Relaxed structures: I-43d Cu15Si4(110) on C2/c CaAl4O7(11-1)

2 cells of Cu15Si4(110) on 2 of CaAl4O7(11-1), with [1-11] along [112]; the film is strained by +1.0% and −2.0% in the plane and +0.8% along its normal. The learned potential PET-MAD placed the film on the substrate, for up to three pairs of terminations. DFT then relaxed up to 6 Å on each side of the interface, with the rest of the substrate held and the rest of the film rigid, and the same atoms of each slab alone.

The interface (64 Al, 16 Ca, 120 Cu, 112 O and 32 Si atoms), relaxed in r2SCAN+rVV10:
344
Lattice="-1.4728 8.2568 0 -15.5889 0 0 0 0 44.8" pbc="T T F"
O -16.374 6.579 6.682
O -8.579 6.579 6.682
Ca -8.796 4.401 7.193
Ca -1.001 4.401 7.193
O -14.166 4.247 7.33
O -6.372 4.247 7.33
Ca -14.64 7.727 7.291
Ca -6.846 7.727 7.291
O -9.633 0.109 7.445
O -1.838 0.109 7.445
O -11.106 2.694 7.57
O -3.312 2.694 7.57
Al -9.882 7.156 7.744
Al -2.088 7.156 7.744
Al -12.831 3.06 7.806
Al -5.037 3.06 7.806
O -13.705 1.559 7.919
O -5.911 1.559 7.919
O -10.531 5.545 8.101
O -2.736 5.545 8.101
Al -10.139 1.45 8.424
Al -2.345 1.45 8.424
Al -14.162 4.997 8.938
Al -6.367 4.997 8.938
O -8.581 2.256 9.082
O -0.786 2.256 9.082
O -13.819 6.695 9.091
O -6.024 6.695 9.091
O -16.682 7.832 9.09
O -8.887 7.832 9.09
Al -14.855 1.274 9.217
Al -7.061 1.274 9.217
O -12.778 3.996 9.382
O -4.984 3.996 9.382
Al -11.255 4.877 9.488
Al -3.46 4.877 9.488
O -15.645 4.803 9.807
O -7.851 4.803 9.807
O -10.947 0.852 9.863
O -3.152 0.852 9.863
Al -12.816 7.487 10.298
Al -5.022 7.487 10.298
Al -8.743 3.452 10.452
Al -0.949 3.452 10.452
O -10.437 3.726 10.477
O -2.642 3.726 10.477
O -11.549 6.265 10.585
O -3.755 6.265 10.585
O -14.134 1.611 10.783
O -6.34 1.611 10.783
Ca -15.922 6.915 11.053
Ca -8.128 6.915 11.053
Ca -11.916 2.213 11.498
Ca -4.122 2.213 11.498
O -13.752 7.599 11.785
O -5.958 7.599 11.785
O -16.108 2.957 12.109
O -8.313 2.957 12.109
Al -11.212 5.556 12.163
Al -3.417 5.556 12.163
O -9.472 5.414 12.328
O -1.677 5.414 12.328
Al -14.888 1.672 12.369
Al -7.094 1.672 12.369
O -15.469 0.062 12.637
O -7.675 0.062 12.637
O -12.254 4.252 12.588
O -4.46 4.252 12.588
Al -8.656 4.234 13.337
Al -0.861 4.234 13.337
O -11.535 6.855 13.373
O -3.74 6.855 13.373
Al -13.052 7.807 13.385
Al -5.257 7.807 13.385
O -11.085 1.224 13.609
O -3.291 1.224 13.609
O -13.868 2.277 13.65
O -6.074 2.277 13.65
Al -13.375 3.951 13.874
Al -5.58 3.951 13.874
O -14.892 4.902 13.886
O -7.097 4.902 13.886
Al -9.976 7.524 13.922
Al -2.182 7.524 13.922
O -9.484 3.439 14.621
O -1.69 3.439 14.621
O -14.172 7.506 14.671
O -6.378 7.506 14.671
Al -10.066 1.829 14.89
Al -2.271 1.829 14.89
O -9.16 6.344 14.931
O -1.366 6.344 14.931
O -8.846 0.544 15.15
O -1.051 0.544 15.15
Al -15.215 6.202 15.095
Al -7.42 6.202 15.095
O -12.697 4.173 15.467
O -4.902 4.173 15.467
Ca -13.125 1.313 15.666
Ca -5.331 1.313 15.666
Ca -10.545 4.79 16.196
Ca -2.75 4.79 16.196
O -10.973 1.931 16.394
O -3.179 1.931 16.394
O -14.824 5.559 16.712
O -7.03 5.559 16.712
Al -9.928 8.159 16.766
Al -2.134 8.159 16.766
O -15.982 8.016 16.93
O -8.188 8.016 16.93
Al -13.604 4.274 16.971
Al -5.81 4.274 16.971
O -14.186 2.665 17.24
O -6.391 2.665 17.24
O -10.971 6.854 17.19
O -3.176 6.854 17.19
Al -15.166 6.837 17.939
Al -7.372 6.837 17.939
O -8.778 1.201 17.976
O -0.984 1.201 17.976
Al -10.295 2.153 17.987
Al -2.501 2.153 17.987
O -9.802 3.827 18.211
O -2.007 3.827 18.211
O -12.584 4.879 18.253
O -4.79 4.879 18.253
Al -15.014 1.87 18.525
Al -7.22 1.87 18.525
Al -12.091 6.554 18.477
Al -4.297 6.554 18.477
O -13.608 7.505 18.488
O -5.814 7.505 18.488
O -16.027 6.051 19.21
O -8.211 6.055 19.219
O -11.344 1.744 19.33
O -3.604 1.848 19.275
O -6.389 0.691 19.504
Al -8.765 4.442 19.493
Al -0.972 4.427 19.494
O -14.191 0.712 19.57
Al -4.659 0.553 19.68
Al -12.457 0.494 19.837
O -15.324 3.138 19.77
O -7.588 3.125 19.787
O -11.357 6.853 20.004
O -3.609 6.857 20.02
Ca -11.748 3.854 20.172
Ca -4.006 3.932 20.235
Ca -9.267 7.544 20.718
Ca -1.581 7.513 20.704
O -9.672 4.549 20.998
O -1.853 4.453 21.018
O -5.769 8.214 21.324
Al -14.839 2.491 21.37
O -13.073 2.257 21.463
O -5.386 2.477 21.463
Al -7.129 2.629 21.456
Al -12.16 6.791 21.535
Al -4.507 6.95 21.531
O -13.657 7.854 21.468
O -5.1 5.337 21.648
O -12.694 5.159 21.753
O -0.254 1.245 21.994
O -8.023 1.261 22.011
O -16.1 6.502 22.391
Al -4.581 1.314 22.458
O -15.058 3.848 22.537
Al -0.995 4.836 22.486
Al -8.925 4.966 22.517
O -7.417 3.997 22.598
O -8.364 6.613 22.594
O -11.098 7.41 22.712
O -3.4 7.526 22.707
Al -12.315 1.66 22.903
Al -14.645 7.205 22.931
O -2.99 1.923 22.984
Al -13.502 4.496 23.122
Al -5.874 4.787 23.073
Al -1.485 0.862 23.165
O -10.552 1.78 23.197
Al -9.102 0.693 23.255
O -13.102 0.433 23.839
O -5.532 0.731 23.782
O -12.475 3.223 23.909
O -1.894 4.381 23.93
O -10 4.637 23.851
Al -7.45 7.31 23.879
O -4.876 3.71 24.02
O -13.955 5.952 23.995
O -6.106 6.219 24.079
Al -3.209 3.248 24.178
Al -10.629 3.125 24.36
Cu -0.764 3.319 25.224
Cu -6.698 1.47 25.32
Cu -10.809 5.518 25.428
Cu -9.506 7.638 25.409
Cu -2.168 1.297 25.602
Cu -12.871 0.103 25.748
Cu -14.989 5.803 25.658
Cu -5.241 6.785 25.718
Cu -9.103 1.43 25.911
Cu -12.555 2.782 25.899
Cu -5.564 3.673 25.866
Cu -15.421 1.148 25.981
Cu -1.816 5.319 26.262
Cu -8.603 5.465 26.391
Cu -11.796 7.463 26.488
Cu -4.517 1.13 26.633
Cu -3.23 3.201 26.662
Si -14.603 3.431 26.704
Si -7.458 7.51 26.677
Cu -10.15 3.441 26.832
Cu -12.972 5.232 26.808
Cu -2.988 7.523 26.751
Si -7.662 3.205 26.922
Si -16.194 7.341 27.048
Si -11.213 1.23 27.155
Si -4.07 5.31 27.175
Cu -6.5 5.393 27.586
Cu -13.635 1.331 27.719
Cu -1.062 3.176 27.803
Si -10.904 5.486 27.83
Cu -6.742 1.189 27.896
Si -2.453 1.27 27.944
Cu -9.596 7.423 27.861
Cu -15.336 5.293 28.037
Cu -13.926 7.386 28
Cu -5.216 7.439 28.021
Cu -12.301 3.3 28.204
Cu -5.422 3.307 28.224
Cu -9.243 1.769 28.467
Cu -0.203 0.657 28.587
Cu -2.231 6.011 28.597
Cu -8.66 4.699 28.681
Cu -11.698 7.677 29.01
Cu -14.64 3.188 29.135
Cu -3.134 3.584 29.058
Cu -7.528 7.287 29.099
Cu -4.359 1.267 29.263
Cu -12.83 5.449 29.284
Cu -4.496 5.564 29.549
Cu -11.515 1.398 29.56
Cu -7.383 2.779 29.703
Cu -15.886 7.022 29.684
Cu -10.627 3.817 29.792
Cu -3.605 7.947 29.795
Si -8.078 0.342 30.03
Si -1.016 4.463 30.035
Cu -1.553 2.077 30.146
Cu -10.071 6.218 30.116
Cu -13.83 1.05 30.28
Cu -6.763 5.112 30.271
Si -5.051 3.28 30.613
Si -13.59 7.429 30.567
Si -12.816 3.286 30.661
Si -5.763 7.396 30.655
Cu -6.018 1.024 30.971
Cu -14.549 5.152 30.971
Cu -9.395 2.099 31.132
Cu -2.337 6.228 31.132
Si -0.277 0.315 31.239
Si -8.808 4.443 31.239
Cu -15.168 2.828 31.476
Cu -2.894 3.839 31.466
Cu -8.11 6.956 31.476
Cu -11.425 7.968 31.466
Cu -3.719 1.444 31.665
Cu -12.25 5.573 31.665
Cu -12.08 1.332 31.993
Cu -5.022 5.46 31.993
Cu -6.849 3.126 32.159
Cu -15.38 7.254 32.159
Cu -10.925 3.603 32.324
Cu -3.868 7.732 32.324
Cu -7.955 0.647 32.517
Cu -0.896 4.775 32.517
Cu -1.455 1.842 32.673
Cu -9.986 5.971 32.673
Cu -13.234 3.381 33.019
Cu -6.176 7.51 33.019
Cu -14.508 1.183 33.142
Cu -7.45 5.312 33.142
Cu -4.557 3.358 33.183
Cu -13.088 7.486 33.183
Si -10.179 1.357 33.408
Si -3.121 5.486 33.408
Cu -8.845 3.306 33.495
Cu -1.787 7.435 33.495
Cu -5.842 1.33 33.65
Cu -14.373 5.459 33.65
Si -3.37 1.158 33.998
Si -11.901 5.287 33.998
Si -15.45 3.248 34.079
Si -8.392 7.377 34.079
Cu -2.326 3.418 34.319
Cu -10.857 7.547 34.319
Cu -12.373 1.321 34.485
Cu -5.315 5.449 34.485
Si -6.616 3.415 34.575
Si -15.146 7.543 34.575
Cu -8.027 1.239 34.93
Cu -10.961 3.288 34.919
Cu -0.969 5.367 34.93
Cu -3.903 7.417 34.919
Cu -1.227 1.385 35.109
Cu -9.758 5.513 35.109
Cu -13.475 3.973 35.417
Cu -6.417 8.101 35.417
Cu -4.413 2.604 35.529
Cu -12.943 6.733 35.529
Cu -14.471 1.603 35.615
Cu -7.413 5.732 35.615
Cu -10.361 1.029 35.812
Cu -3.303 5.157 35.812
Cu -8.551 3.442 35.902
Cu -1.493 7.57 35.902
Cu -15.689 3.517 36.638
Cu -8.631 7.645 36.638
Cu -6.468 1.844 36.72
Cu -14.999 5.972 36.72
Cu -12.877 0.096 36.774
Cu -3.028 0.768 36.802
Cu -5.819 4.224 36.774
Cu -11.558 4.896 36.802
Si -12.272 2.431 36.887
Si -5.214 6.559 36.887
Cu -2.397 3.085 37.146
Cu -10.928 7.213 37.146
Si -8.599 1.218 37.472
Si -0.754 1.185 37.468
Si -9.285 5.313 37.468
Si -1.541 5.347 37.472
Cu -10.169 3.015 37.689
Cu -3.111 7.144 37.689
Cu -5.103 0.142 37.88
Cu -13.634 4.271 37.88
Si -4.554 2.487 37.973
Si -13.085 6.615 37.973
Cu -10.934 0.667 38.137
Cu -14.2 1.824 38.058
Cu -3.876 4.795 38.137
Cu -7.142 5.953 38.058
Cu -7.779 3.496 38.161
Cu -16.31 7.625 38.161

The strained slab of I-43d Cu15Si4(110) alone (120 Cu and 32 Si atoms), relaxed in r2SCAN+rVV10:
152
Lattice="-1.4728 8.2568 0 -15.5889 0 0 0 0 25.92" pbc="T T F"
Cu -1.015 3.392 6.546
Cu -9.547 7.521 6.545
Cu -2.48 1.183 6.724
Cu -11.011 5.311 6.724
Cu -6.756 1.405 6.903
Cu -15.285 5.533 6.901
Cu -12.311 3.091 7.043
Cu -5.252 7.219 7.043
Cu -5.579 3.578 7.16
Cu -14.11 7.707 7.16
Cu -9.093 1.344 7.35
Cu -2.032 5.472 7.353
Cu -15.797 1.33 7.574
Cu -3.22 3.31 7.636
Cu -8.74 5.461 7.577
Cu -11.752 7.439 7.636
Si -14.55 3.425 7.759
Si -7.491 7.554 7.758
Cu -4.585 1.261 7.948
Cu -13.116 5.389 7.949
Cu -10.112 3.457 8.131
Cu -3.054 7.585 8.131
Si -7.697 3.224 8.181
Si -16.228 7.353 8.181
Si -11.251 1.24 8.269
Si -4.192 5.368 8.268
Cu -13.605 1.353 8.571
Cu -6.547 5.481 8.569
Cu -1.103 3.39 8.989
Cu -9.635 7.523 8.986
Si -2.393 1.367 9.09
Si -10.923 5.496 9.091
Cu -6.685 1.194 9.389
Cu -12.374 3.363 9.392
Cu -15.219 5.323 9.387
Cu -5.319 7.493 9.392
Cu -5.542 3.435 9.53
Cu -14.072 7.563 9.53
Cu -9.274 1.788 9.757
Cu -2.218 5.918 9.758
Cu -15.691 0.661 9.904
Cu -8.632 4.786 9.904
Cu -3.188 3.582 10.17
Cu -11.719 7.708 10.17
Cu -14.666 3.08 10.258
Cu -7.61 7.205 10.258
Cu -4.303 1.361 10.48
Cu -12.835 5.488 10.479
Cu -11.539 1.445 10.716
Cu -4.483 5.574 10.715
Cu -7.451 2.846 10.976
Cu -10.623 3.822 10.967
Cu -15.982 6.976 10.976
Cu -3.565 7.95 10.966
Si -8.082 0.323 11.251
Cu -1.588 2.102 11.329
Si -1.024 4.452 11.251
Cu -10.117 6.23 11.328
Cu -13.805 1.027 11.48
Cu -6.747 5.154 11.482
Si -12.832 3.292 11.839
Si -5.052 3.303 11.842
Si -13.583 7.431 11.842
Si -5.775 7.421 11.839
Cu -6.022 1.031 12.166
Cu -14.553 5.159 12.166
Cu -9.4 2.106 12.326
Cu -2.342 6.234 12.326
Si -0.281 0.321 12.434
Si -8.812 4.45 12.434
Cu -15.172 2.834 12.67
Cu -2.898 3.846 12.661
Cu -8.114 6.963 12.67
Cu -11.429 7.974 12.661
Cu -3.723 1.451 12.86
Cu -12.254 5.579 12.86
Cu -12.084 1.339 13.188
Cu -5.026 5.467 13.188
Cu -6.854 3.132 13.354
Cu -15.384 7.261 13.354
Cu -10.93 3.61 13.518
Cu -3.872 7.739 13.518
Cu -7.959 0.654 13.712
Cu -0.901 4.782 13.712
Cu -1.459 1.849 13.868
Cu -9.99 5.977 13.868
Cu -13.238 3.388 14.214
Cu -6.18 7.516 14.214
Cu -14.512 1.19 14.337
Cu -7.454 5.318 14.337
Cu -4.561 3.365 14.378
Cu -13.092 7.493 14.378
Si -10.183 1.364 14.603
Si -3.125 5.492 14.603
Cu -8.849 3.313 14.69
Cu -1.791 7.441 14.69
Cu -5.847 1.337 14.845
Cu -14.378 5.465 14.845
Si -3.374 1.165 15.192
Si -11.905 5.293 15.192
Si -15.454 3.255 15.274
Si -8.396 7.383 15.274
Cu -2.33 3.425 15.514
Cu -10.861 7.553 15.514
Cu -12.377 1.327 15.68
Cu -5.319 5.456 15.68
Si -6.62 3.421 15.77
Si -15.151 7.55 15.77
Cu -8.031 1.246 16.125
Cu -10.965 3.295 16.114
Cu -0.973 5.374 16.125
Cu -3.907 7.423 16.114
Cu -1.231 1.391 16.303
Cu -9.762 5.52 16.303
Cu -13.479 3.979 16.612
Cu -6.421 8.108 16.612
Cu -4.417 2.611 16.724
Cu -12.948 6.739 16.724
Cu -14.475 1.61 16.809
Cu -7.417 5.739 16.809
Cu -10.365 1.036 17.007
Cu -3.307 5.164 17.007
Cu -8.555 3.448 17.097
Cu -1.497 7.577 17.097
Cu -15.693 3.523 17.832
Cu -8.635 7.652 17.832
Cu -6.472 1.85 17.915
Cu -15.003 5.979 17.915
Cu -12.881 0.103 17.968
Cu -3.032 0.774 17.997
Cu -5.823 4.231 17.968
Cu -11.563 4.903 17.997
Si -12.276 2.437 18.082
Si -5.218 6.566 18.082
Cu -2.401 3.091 18.341
Cu -10.932 7.22 18.341
Si -8.603 1.225 18.667
Si -0.758 1.191 18.663
Si -9.289 5.32 18.663
Si -1.545 5.353 18.667
Cu -10.173 3.022 18.884
Cu -3.115 7.15 18.884
Cu -5.107 0.149 19.074
Cu -13.638 4.277 19.074
Si -4.558 2.493 19.168
Si -13.089 6.622 19.168
Cu -10.938 0.673 19.332
Cu -14.204 1.831 19.253
Cu -3.88 4.802 19.332
Cu -7.146 5.959 19.253
Cu -7.783 3.503 19.356
Cu -16.314 7.631 19.356

The interface (64 Al, 16 Ca, 120 Cu, 112 O and 32 Si atoms), relaxed in r2SCAN+rVV10:
344
Lattice="-1.4728 8.2568 0 -15.5889 0 0 0 0 44.8" pbc="T T F"
O -16.374 6.579 6.552
O -8.579 6.579 6.552
Ca -8.796 4.401 7.063
Ca -1.001 4.401 7.063
O -14.166 4.247 7.2
O -6.372 4.247 7.2
Ca -14.64 7.727 7.161
Ca -6.846 7.727 7.161
O -9.633 0.109 7.315
O -1.838 0.109 7.315
O -11.106 2.694 7.44
O -3.312 2.694 7.44
Al -9.882 7.156 7.614
Al -2.088 7.156 7.614
Al -12.831 3.06 7.676
Al -5.037 3.06 7.676
O -13.705 1.559 7.789
O -5.911 1.559 7.789
O -10.531 5.545 7.971
O -2.736 5.545 7.971
Al -10.139 1.45 8.294
Al -2.345 1.45 8.294
Al -14.162 4.997 8.808
Al -6.367 4.997 8.808
O -8.581 2.256 8.952
O -0.786 2.256 8.952
O -13.819 6.695 8.961
O -6.024 6.695 8.961
O -16.682 7.832 8.961
O -8.887 7.832 8.961
Al -14.855 1.274 9.087
Al -7.061 1.274 9.087
O -12.778 3.996 9.252
O -4.984 3.996 9.252
Al -11.255 4.877 9.358
Al -3.46 4.877 9.358
O -10.947 0.852 9.733
O -3.152 0.852 9.733
O -15.645 4.803 9.677
O -7.851 4.803 9.677
Al -12.816 7.487 10.168
Al -5.022 7.487 10.168
Al -8.743 3.452 10.322
Al -0.949 3.452 10.322
O -10.437 3.726 10.347
O -2.642 3.726 10.347
O -11.549 6.265 10.455
O -3.755 6.265 10.455
O -14.134 1.611 10.653
O -6.34 1.611 10.653
Ca -15.922 6.915 10.923
Ca -8.128 6.915 10.923
Ca -11.916 2.213 11.368
Ca -4.122 2.213 11.368
O -13.752 7.599 11.655
O -5.958 7.599 11.655
O -16.108 2.957 11.979
O -8.313 2.957 11.979
Al -11.212 5.556 12.034
Al -3.417 5.556 12.034
Al -14.888 1.672 12.239
Al -7.094 1.672 12.239
O -9.472 5.414 12.198
O -1.677 5.414 12.198
O -15.469 0.062 12.508
O -7.675 0.062 12.508
O -12.254 4.252 12.458
O -4.46 4.252 12.458
Al -8.656 4.234 13.207
Al -0.861 4.234 13.207
O -11.535 6.855 13.243
O -3.74 6.855 13.243
Al -13.052 7.807 13.255
Al -5.257 7.807 13.255
O -11.085 1.224 13.479
O -3.291 1.224 13.479
O -13.868 2.277 13.52
O -6.074 2.277 13.52
Al -13.375 3.951 13.744
Al -5.58 3.951 13.744
O -14.892 4.902 13.756
O -7.097 4.902 13.756
Al -9.976 7.524 13.792
Al -2.182 7.524 13.792
O -9.484 3.439 14.492
O -1.69 3.439 14.492
O -14.172 7.506 14.541
O -6.378 7.506 14.541
Al -10.066 1.829 14.76
Al -2.271 1.829 14.76
O -9.16 6.344 14.801
O -1.366 6.344 14.801
O -8.846 0.544 15.02
O -1.051 0.544 15.02
Al -15.215 6.202 14.966
Al -7.42 6.202 14.966
O -12.697 4.173 15.338
O -4.902 4.173 15.338
Ca -13.125 1.313 15.536
Ca -5.331 1.313 15.536
Ca -10.545 4.79 16.066
Ca -2.75 4.79 16.066
O -10.973 1.931 16.264
O -3.179 1.931 16.264
O -14.824 5.559 16.582
O -7.03 5.559 16.582
Al -9.928 8.159 16.636
Al -2.134 8.159 16.636
Al -13.604 4.274 16.842
Al -5.81 4.274 16.842
O -15.982 8.016 16.8
O -8.188 8.016 16.8
O -14.186 2.665 17.11
O -6.391 2.665 17.11
O -10.971 6.854 17.061
O -3.176 6.854 17.061
O -8.778 1.201 17.846
O -0.984 1.201 17.846
Al -15.166 6.837 17.809
Al -7.372 6.837 17.809
Al -10.295 2.153 17.857
Al -2.501 2.153 17.857
O -9.802 3.827 18.081
O -2.007 3.827 18.081
O -12.584 4.879 18.123
O -4.79 4.879 18.123
Al -12.091 6.554 18.347
Al -4.297 6.554 18.347
Al -15.014 1.87 18.395
Al -7.22 1.87 18.395
O -13.608 7.505 18.358
O -5.814 7.505 18.358
O -11.418 1.832 19.136
O -3.614 1.861 19.142
O -15.982 6.019 19.091
O -8.2 6.022 19.084
O -14.22 0.657 19.382
O -6.399 0.664 19.352
Al -8.791 4.423 19.373
Al -0.98 4.412 19.366
Al -12.477 0.542 19.572
Al -4.667 0.564 19.554
O -7.594 3.126 19.64
O -15.411 3.073 19.682
O -11.401 6.832 19.924
O -3.61 6.85 19.941
Ca -11.833 3.872 20.119
Ca -4.035 3.92 20.135
Ca -9.251 7.437 20.547
Ca -1.458 7.423 20.607
O -9.695 4.533 20.894
O -1.87 4.548 20.879
O -13.599 8.12 21.184
O -5.77 8.212 21.185
O -13.231 2.312 21.328
O -5.431 2.403 21.307
Al -14.973 2.468 21.321
Al -7.166 2.555 21.277
Al -12.353 6.853 21.401
Al -4.575 6.909 21.416
O -12.874 5.228 21.612
O -5.181 5.308 21.57
O -8.095 1.157 21.693
O -0.361 1.148 21.926
Al -12.377 1.216 22.368
Al -4.625 1.29 22.366
Al -1.058 4.827 22.393
Al -8.953 4.881 22.43
O -15.169 3.832 22.462
O -7.469 3.882 22.463
O -16.212 6.519 22.539
O -8.502 6.55 22.537
O -10.708 1.85 22.605
O -11.388 7.437 22.736
O -3.008 1.913 22.821
O -3.671 7.434 22.834
Al -9.264 0.794 22.902
Al -13.584 4.5 23.009
Al -5.919 4.642 22.977
Al -1.632 0.809 23.066
O -13.158 0.477 23.731
O -5.495 0.537 23.654
O -12.504 3.337 23.791
O -4.845 3.496 23.755
O -2.054 4.428 23.761
Al -15.187 7.095 23.822
O -9.975 4.515 23.859
Al -7.571 7.184 23.854
Al -10.783 2.925 23.997
Al -3.167 3.154 24.118
O -13.996 5.83 24.096
O -6.299 5.983 24.08
Cu -11.55 7.27 24.78
Cu -4.25 7.114 24.88
Cu -1.909 5.862 25.094
Cu -8.97 1.348 25.221
Cu -6.51 1.083 25.367
Si -10.464 5.277 25.456
Cu -5.327 3.193 25.619
Si -2.049 1.179 25.7
Cu -13.336 1.137 25.78
Cu -12.303 3.485 25.757
Cu -15.008 5.249 25.757
Cu -9.337 7.335 25.842
Cu -0.872 3.252 25.929
Cu -6.271 5.505 26.047
Si -11.002 1.046 26.326
Si -7.548 3.04 26.348
Si -16.085 7.314 26.332
Si -3.907 5.267 26.445
Cu -9.964 3.253 26.637
Cu -4.253 0.914 26.65
Cu -3.146 3.102 26.906
Cu -2.835 7.422 26.86
Cu -15.571 1.181 26.992
Si -14.265 3.27 26.967
Cu -8.575 5.228 26.999
Cu -12.886 5.427 26.966
Si -7.288 7.461 26.956
Cu -11.44 7.342 27.237
Cu -1.693 5.25 27.41
Cu -14.045 7.788 27.505
Cu -8.837 1.276 27.6
Cu -5.639 3.912 27.803
Cu -5.028 6.862 27.803
Cu -6.397 1.454 27.907
Cu -12.033 2.581 27.922
Cu -2.345 1.107 28.2
Cu -10.846 5.095 28.216
Cu -15.035 5.557 28.175
Cu -16.156 3.203 28.42
Cu -9.118 7.354 28.412
Cu -7.834 3.369 28.735
Cu -16.37 7.558 28.694
Cu -10.852 0.634 28.945
Cu -14.075 1.681 28.912
Cu -3.648 4.78 28.87
Cu -7.004 5.8 28.855
Si -4.372 2.311 29.12
Si -12.892 6.425 29.158
Cu -13.478 4.048 29.269
Cu -6.483 8.214 29.254
Cu -10.118 2.956 29.447
Cu -3.082 7.111 29.412
Si -8.382 1.115 29.832
Si -0.599 1.107 29.8
Si -9.106 5.236 29.786
Si -1.332 5.256 29.774
Cu -2.32 2.995 30.113
Cu -10.852 7.135 30.105
Cu -14.312 8.159 30.229
Cu -5.67 4.104 30.293
Si -5.143 6.438 30.349
Si -12.186 2.261 30.38
Cu -2.958 0.66 30.568
Cu -6.236 1.7 30.581
Cu -11.475 4.795 30.591
Cu -14.76 5.778 30.65
Cu -15.616 3.42 30.8
Cu -8.559 7.548 30.8
Cu -8.388 3.307 31.128
Cu -1.33 7.436 31.128
Cu -10.216 0.973 31.294
Cu -3.158 5.101 31.294
Cu -14.292 1.45 31.459
Cu -7.234 5.579 31.459
Cu -4.263 2.623 31.652
Cu -12.794 6.751 31.652
Cu -13.352 3.818 31.808
Cu -6.294 7.946 31.808
Cu -1.011 1.228 32.154
Cu -9.542 5.356 32.154
Cu -7.916 1.197 32.325
Cu -10.811 3.153 32.329
Cu -16.447 5.326 32.325
Cu -3.753 7.281 32.329
Si -6.489 3.32 32.581
Si -15.02 7.448 32.581
Cu -12.215 1.171 32.694
Cu -5.157 5.299 32.694
Cu -2.152 3.311 32.833
Cu -10.682 7.44 32.833
Si -3.229 1.075 33.127
Si -11.759 5.203 33.127
Si -15.287 3.148 33.156
Si -8.229 7.277 33.156
Cu -5.684 1.255 33.527
Cu -14.215 5.383 33.527
Si -10.024 1.264 33.74
Cu -8.656 3.217 33.664
Si -2.966 5.392 33.74
Cu -1.598 7.345 33.664
Cu -14.328 1.079 34.014
Cu -4.413 3.302 33.98
Cu -7.27 5.207 34.014
Cu -12.944 7.43 33.98
Cu -13.084 3.32 34.243
Cu -6.026 7.448 34.243
Cu -1.327 1.745 34.534
Cu -9.858 5.873 34.534
Cu -7.773 0.588 34.716
Cu -16.303 4.716 34.716
Cu -10.776 3.544 34.83
Cu -3.718 7.673 34.83
Cu -6.615 3.041 35.085
Cu -15.146 7.169 35.085
Cu -11.948 1.269 35.164
Cu -4.89 5.397 35.164
Cu -3.679 1.4 35.408
Cu -12.209 5.528 35.408
Cu -15.019 2.778 35.621
Cu -7.961 6.907 35.621
Cu -2.771 3.766 35.651
Cu -11.302 7.895 35.651
Si -0.096 0.223 35.913
Si -8.627 4.351 35.913
Cu -9.269 2.03 36.017
Cu -2.211 6.159 36.017
Cu -5.856 0.941 36.454
Cu -14.387 5.07 36.454
Si -12.71 3.216 36.7
Si -5.651 7.344 36.7
Cu -13.613 0.936 36.928
Si -4.931 3.213 36.871
Cu -6.555 5.065 36.928
Si -13.462 7.342 36.871
Cu -1.444 2.048 37.029
Cu -9.975 6.176 37.029
Si -8.022 0.334 37.208
Si -0.964 4.462 37.208
Cu -10.514 3.761 37.324
Cu -3.456 7.889 37.324
Cu -7.339 2.694 37.399
Cu -15.87 6.823 37.399
Cu -11.241 1.402 37.456
Cu -4.182 5.53 37.456
Cu -3.762 1.25 37.796
Cu -12.292 5.378 37.796
Cu -14.79 2.999 37.956
Cu -7.732 7.128 37.956
Cu -2.948 3.558 38.108
Cu -11.479 7.686 38.108
Cu -15.561 0.618 38.279
Cu -8.503 4.746 38.279
